Relaxed structures from a DFT study of one Ni atom on free-standing pristine monolayer 1H-MoS2, at 4% biaxial tension

They can include metastable forms and reference structures, such as a clean host or a free molecule. Learned potentials proposed many of the starting structures, and made any amorphous part.

A slab (Mo27NiS54), relaxed in r2SCAN+rVV10:
82
Lattice="14.8468 8.5718 0 -14.8468 8.5718 0 0 0 17" pbc="T T F"
S -6.58 3.799 6.523
S -3.286 3.801 6.527
S 0.019 3.806 6.531
S 3.324 3.801 6.527
S -8.23 6.656 6.522
S -4.931 6.656 6.523
S -1.634 6.658 6.522
S 1.672 6.657 6.522
S 4.97 6.655 6.523
S 8.269 6.656 6.523
S -13.172 9.508 6.531
S -9.876 9.514 6.522
S -6.578 9.513 6.52
S -3.28 9.514 6.52
S 0.019 9.511 6.522
S 3.319 9.514 6.52
S 6.617 9.512 6.521
S 9.913 9.514 6.523
S 13.209 9.508 6.532
S -8.228 12.371 6.523
S -4.931 12.369 6.521
S -1.63 12.369 6.523
S 1.668 12.369 6.523
S 4.969 12.369 6.52
S -3.281 15.223 6.523
S 0.019 15.22 6.527
S 3.319 15.223 6.522
Mo -3.296 1.904 8.046
Mo 0.019 1.893 8.005
Mo -8.23 4.751 8.04
Mo -4.935 4.753 8.046
Mo -1.648 4.759 8.045
Mo 1.685 4.759 8.046
Mo 4.972 4.753 8.046
Mo -9.879 7.608 8.041
Mo -6.58 7.609 8.04
Mo -3.282 7.612 8.04
Mo 0.019 7.608 8.041
Mo 3.32 7.612 8.04
Mo 6.618 7.609 8.04
Mo 9.917 7.608 8.042
Mo -11.513 10.475 8.046
Mo -8.225 10.464 8.04
Mo -4.93 10.465 8.039
Mo -1.631 10.464 8.04
Mo 1.67 10.464 8.04
Mo 4.968 10.465 8.039
Mo 8.263 10.465 8.041
Mo -6.578 13.322 8.04
Mo -3.283 13.319 8.041
Mo 0.019 13.317 8.046
Mo 3.321 13.319 8.04
Mo -1.629 16.161 8.046
Mo 1.667 16.161 8.045
S -3.289 3.804 9.565
S 0.018 3.833 9.607
S 3.327 3.803 9.565
S -8.229 6.656 9.558
S -4.932 6.66 9.56
S -1.635 6.663 9.56
S 1.673 6.663 9.56
S 4.97 6.66 9.56
S 8.267 6.655 9.558
S -13.148 9.494 9.607
S -9.87 9.513 9.56
S -6.577 9.513 9.558
S -3.281 9.515 9.558
S 0.019 9.512 9.558
S 3.319 9.515 9.558
S 6.615 9.513 9.559
S 9.908 9.513 9.561
S 13.186 9.495 9.608
S -8.224 12.37 9.56
S -4.931 12.368 9.559
S -1.633 12.365 9.56
S 1.672 12.365 9.56
S 4.97 12.368 9.558
S 8.262 12.37 9.56
S -3.285 15.219 9.561
S 0.019 15.217 9.565
S 3.323 15.219 9.56
Ni 0.019 1.893 10.48

A slab (Mo27NiS54, net moment 2 μB), relaxed in r2SCAN+rVV10:
82
Lattice="14.8468 8.5718 0 -14.8468 8.5718 0 0 0 17" pbc="T T F"
S -6.603 3.811 6.731
S -3.3 3.811 6.749
S 3.297 3.811 6.749
S 6.6 3.811 6.732
S -8.254 6.669 6.736
S -4.952 6.668 6.727
S -1.65 6.662 6.736
S 1.648 6.662 6.737
S 4.95 6.668 6.728
S 8.252 6.669 6.737
S -9.898 9.523 6.749
S -6.598 9.525 6.728
S -3.301 9.522 6.727
S -0.001 9.521 6.731
S 3.298 9.522 6.727
S 6.596 9.525 6.728
S 9.896 9.522 6.749
S -4.946 12.385 6.737
S -1.653 12.382 6.748
S 1.65 12.381 6.748
S 4.944 12.384 6.736
S -1.64 0.946 6.839
S 1.637 0.946 6.839
S -0.001 3.804 6.77
S -11.554 6.67 6.769
S 11.551 6.67 6.77
S -0.001 15.252 6.838
Mo -6.598 7.621 8.248
Mo -3.303 7.62 8.248
Mo 3.301 7.62 8.248
Mo 6.596 7.621 8.248
Mo -4.949 10.474 8.248
Mo 4.947 10.474 8.248
Mo -3.33 1.922 8.277
Mo 3.327 1.922 8.277
Mo -0.001 1.954 8.347
Mo -8.248 4.761 8.252
Mo -4.958 4.771 8.252
Mo -1.654 4.774 8.272
Mo 1.651 4.774 8.272
Mo 4.955 4.771 8.253
Mo 8.246 4.761 8.252
Mo -13.157 7.595 8.346
Mo -9.887 7.616 8.272
Mo -0.001 7.621 8.252
Mo 9.885 7.616 8.272
Mo 13.154 7.595 8.347
Mo -8.238 10.479 8.253
Mo -1.655 10.466 8.252
Mo 1.652 10.466 8.252
Mo 8.236 10.479 8.253
Mo -3.309 13.326 8.272
Mo -0.001 13.3 8.276
Mo 3.307 13.325 8.271
S -6.604 3.812 9.77
S -3.324 3.839 9.783
S 3.321 3.838 9.783
S 6.602 3.812 9.77
S -0.001 3.863 9.818
S -11.503 6.64 9.817
S 11.501 6.64 9.818
S -8.234 6.662 9.775
S -4.954 6.674 9.767
S -1.655 6.683 9.775
S 1.652 6.683 9.775
S 4.951 6.674 9.768
S 8.231 6.662 9.775
S -9.863 9.529 9.783
S -6.592 9.524 9.768
S -3.305 9.517 9.767
S -0.001 9.519 9.77
S 3.302 9.518 9.767
S 6.589 9.524 9.768
S 9.86 9.53 9.783
S -1.664 12.347 9.783
S 1.662 12.347 9.782
S -4.962 12.37 9.775
S 4.96 12.37 9.775
S -1.768 1.02 9.91
S 1.765 1.02 9.91
S -0.001 15.104 9.91
Ni -0.002 0 10.273

A slab (Mo27NiS54, net moment 2 μB), relaxed in r2SCAN+rVV10:
82
Lattice="14.8468 8.5718 0 -14.8468 8.5718 0 0 0 17" pbc="T T F"
S -1.601 1.39 6.584
S -3.655 14.978 6.584
S -3.302 3.998 6.835
S 8.083 6.574 6.835
S 9.969 9.482 6.82
S -6.58 3.822 6.873
S 3.286 3.784 6.946
S 0.043 3.918 6.909
S 4.903 6.636 6.917
S -8.235 6.661 6.926
S -4.945 6.722 6.917
S -1.633 6.739 6.922
S 1.652 6.692 6.935
S -6.62 9.509 6.934
S -3.284 9.548 6.945
S 3.31 9.515 6.926
S 6.597 9.502 6.873
S -8.303 12.33 6.922
S -5.022 12.289 6.909
S 4.964 12.372 6.923
S -13.179 9.454 6.995
S -9.911 9.501 6.954
S 0.013 9.547 6.954
S -1.579 12.4 6.995
S 1.661 12.395 7.015
S 3.293 15.222 7.015
S -0.106 15.3 7.239
Mo 12.406 8.075 7.669
Mo -3.251 2.101 8.284
Mo 9.751 7.479 8.284
Mo 8.279 10.459 8.346
Mo 0.031 1.996 8.382
Mo -8.214 4.742 8.423
Mo 8.181 4.722 8.422
Mo -4.94 4.804 8.407
Mo -1.649 4.839 8.422
Mo -6.595 7.62 8.449
Mo 3.3 7.615 8.449
Mo 6.566 7.59 8.408
Mo 4.983 10.456 8.423
Mo -3.364 13.261 8.381
Mo 4.927 4.739 8.452
Mo 1.663 4.796 8.455
Mo -9.857 7.597 8.473
Mo -3.291 7.649 8.451
Mo 0.011 7.645 8.463
Mo -4.972 10.448 8.455
Mo -11.549 10.461 8.483
Mo -8.266 10.453 8.463
Mo -1.637 10.485 8.482
Mo 1.689 10.451 8.473
Mo 3.362 13.297 8.495
Mo 0.081 13.29 8.629
Mo 1.728 16.143 8.629
Ni -1.053 15.849 9.231
S 11.567 6.678 9.711
S 13.198 9.502 9.712
S 9.957 9.489 9.771
S -3.293 3.864 9.928
S -0.009 3.851 9.94
S 8.204 6.633 9.928
S 6.662 9.511 9.905
S 8.291 12.332 9.905
S -4.989 12.368 9.94
S 1.635 0.983 10.011
S 3.291 3.809 9.984
S -11.398 6.62 10.038
S -8.202 6.629 9.969
S -4.942 6.676 9.957
S -1.645 6.7 9.972
S 1.658 6.686 9.982
S 4.944 6.655 9.958
S -9.892 9.507 9.994
S -6.611 9.507 9.982
S -3.304 9.531 9.984
S 0.018 9.527 9.994
S 3.355 9.503 9.969
S 1.764 12.275 10.038
S 5.03 12.334 9.967
S -8.275 12.36 9.972
S -1.684 12.378 10.01
S 0.467 14.969 10.416

A slab (Mo27NiS54, net moment 2 μB), relaxed in r2SCAN+rVV10:
82
Lattice="14.8468 8.5718 0 -14.8468 8.5718 0 0 0 17" pbc="T T F"
S -1.635 0.967 6.531
S -6.586 3.816 6.523
S -3.288 3.818 6.522
S 0.017 3.818 6.522
S 3.316 3.816 6.523
S -11.529 6.675 6.522
S -8.232 6.673 6.521
S -4.934 6.674 6.521
S -1.635 6.672 6.522
S 1.665 6.674 6.521
S 4.963 6.673 6.521
S 8.26 6.675 6.523
S -13.177 9.534 6.527
S -9.882 9.532 6.523
S -6.584 9.53 6.521
S -3.284 9.529 6.524
S 0.014 9.529 6.524
S 3.315 9.53 6.521
S 6.612 9.532 6.524
S 9.906 9.534 6.527
S -8.232 12.389 6.522
S -4.934 12.384 6.523
S -1.635 12.381 6.528
S 1.664 12.384 6.523
S 4.962 12.389 6.522
S -3.292 15.241 6.532
S 0.022 15.241 6.531
Mo -3.301 1.919 8.046
Mo 0.031 1.919 8.045
Mo -8.234 4.77 8.04
Mo -4.936 4.772 8.04
Mo -1.635 4.768 8.041
Mo 1.666 4.772 8.04
Mo 4.964 4.77 8.04
Mo -13.167 7.636 8.045
Mo -9.879 7.625 8.04
Mo -6.584 7.626 8.04
Mo -3.285 7.624 8.041
Mo 0.015 7.624 8.04
Mo 3.314 7.626 8.039
Mo 6.609 7.625 8.041
Mo 9.897 7.636 8.046
Mo -11.528 10.486 8.045
Mo -8.232 10.483 8.04
Mo -4.937 10.48 8.041
Mo -1.635 10.477 8.046
Mo 1.667 10.479 8.041
Mo 4.962 10.483 8.04
Mo 8.258 10.486 8.046
Mo -6.583 13.341 8.042
Mo -3.283 13.322 8.047
Mo 0.013 13.322 8.046
Mo 3.314 13.34 8.042
Mo -1.635 16.198 8.004
S -1.635 0.994 9.607
S -6.587 3.821 9.56
S -3.289 3.824 9.56
S 0.02 3.824 9.56
S 3.317 3.82 9.559
S -11.524 6.674 9.56
S -8.232 6.673 9.559
S -4.936 6.675 9.559
S -1.635 6.672 9.558
S 1.665 6.675 9.558
S 4.961 6.673 9.559
S 8.254 6.674 9.561
S -13.174 9.536 9.565
S -9.878 9.531 9.559
S -6.585 9.529 9.559
S -3.287 9.526 9.56
S 0.018 9.526 9.56
S 3.315 9.528 9.559
S 6.608 9.531 9.56
S 9.904 9.536 9.566
S -8.233 12.388 9.558
S -4.939 12.38 9.561
S -1.635 12.378 9.566
S 1.669 12.38 9.561
S 4.963 12.388 9.558
S -3.314 15.228 9.607
S 0.046 15.228 9.607
Ni -1.634 16.198 10.479
